Relaxed surfaces of PtIn (P63/mmc)

Miller indices refer to the conventional cell with roughly a = 4.1 Å, c = 5.4 Å. A slab's termination, or an adsorbate's site, needn't be the most stable one. Unless it was free, the lattice is the bulk crystal's, which may come from another functional.

A (10-10) slab (6 In and 6 Pt atoms), relaxed in r2SCAN:
12
Lattice="4.1036 0 0 0 5.5763 0 0 0 23.8169" pbc="T T F"
In 0 4.182 7.449
Pt 2.052 0.043 8.366
Pt 2.052 2.745 8.366
In 0 1.394 9.551
In 2.052 4.182 10.699
Pt 0 0 11.908
Pt 0 2.788 11.908
In 2.052 1.394 13.118
In 0 4.182 14.266
Pt 2.052 2.831 15.451
Pt 2.052 5.533 15.451
In 0 1.394 16.368

A (10-10) slab with H added as an adsorbate (1 H, 12 In and 12 Pt atoms), relaxed in r2SCAN with the first 16 atoms held:
25
Lattice="4.1036 5.5763 0 -4.1036 5.5763 0 0 0 23.8169" pbc="T T F"
In 0 4.182 6.199
In 0 9.759 6.199
Pt -2.052 5.619 7.116
Pt 2.052 5.619 7.116
Pt -2.052 8.322 7.116
Pt 2.052 8.322 7.116
In 0 1.394 8.301
In 0 6.97 8.301
In -2.052 4.182 9.449
In 2.052 4.182 9.449
Pt 0 0 10.658
Pt 0 2.788 10.658
Pt 0 5.576 10.658
Pt 0 8.364 10.658
In -2.052 6.97 11.868
In 2.052 6.97 11.868
In 0.003 4.182 13.022
In -0.002 9.759 13.023
Pt 2.052 2.816 14.167
Pt 2.052 5.548 14.167
Pt -2.05 2.796 14.275
Pt -2.05 5.569 14.275
In 0.001 1.394 15.17
In 0.001 6.971 15.17
H -2.043 4.182 15.322

A (10-10) slab with S added as an adsorbate (12 In, 12 Pt and 1 S atoms), relaxed in r2SCAN with the first 16 atoms held:
25
Lattice="4.1036 5.5763 0 -4.1036 5.5763 0 0 0 23.8169" pbc="T T F"
In 0 4.182 6.199
In 0 9.759 6.199
Pt -2.052 5.619 7.116
Pt 2.052 5.619 7.116
Pt -2.052 8.322 7.116
Pt 2.052 8.322 7.116
In 0 1.394 8.301
In 0 6.97 8.301
In -2.052 4.182 9.449
In 2.052 4.182 9.449
Pt 0 0 10.658
Pt 0 2.788 10.658
Pt 0 5.576 10.658
Pt 0 8.364 10.658
In -2.052 6.97 11.868
In 2.052 6.97 11.868
In -0.027 4.182 13.006
In 0.027 9.759 13.006
Pt 2.052 2.845 14.171
Pt 2.052 5.52 14.171
Pt -2.052 2.795 14.325
Pt -2.052 5.57 14.325
In 0 1.394 15.129
In 0 6.97 15.129
S -2.052 4.182 16.199

A (10-10) slab with S added as an adsorbate (12 In, 12 Pt and 1 S atoms), relaxed in r2SCAN with the first 16 atoms held:
25
Lattice="4.1036 5.5763 0 -4.1036 5.5763 0 0 0 23.8169" pbc="T T F"
In 0 4.182 6.199
In 0 9.759 6.199
Pt -2.052 5.619 7.116
Pt 2.052 5.619 7.116
Pt -2.052 8.322 7.116
Pt 2.052 8.322 7.116
In 0 1.394 8.301
In 0 6.97 8.301
In -2.052 4.182 9.449
In 2.052 4.182 9.449
Pt 0 0 10.658
Pt 0 2.788 10.658
Pt 0 5.576 10.658
Pt 0 8.364 10.658
In -2.052 6.97 11.868
In 2.052 6.97 11.868
In -0.042 4.222 13.02
In 0.042 9.798 13.02
Pt 2.052 2.917 14.091
Pt -2.052 5.576 14.22
Pt 2.052 5.612 14.242
Pt -2.052 2.834 14.258
In 0.027 1.52 15.287
In -0.027 7.096 15.287
S -2.052 6.137 16.61
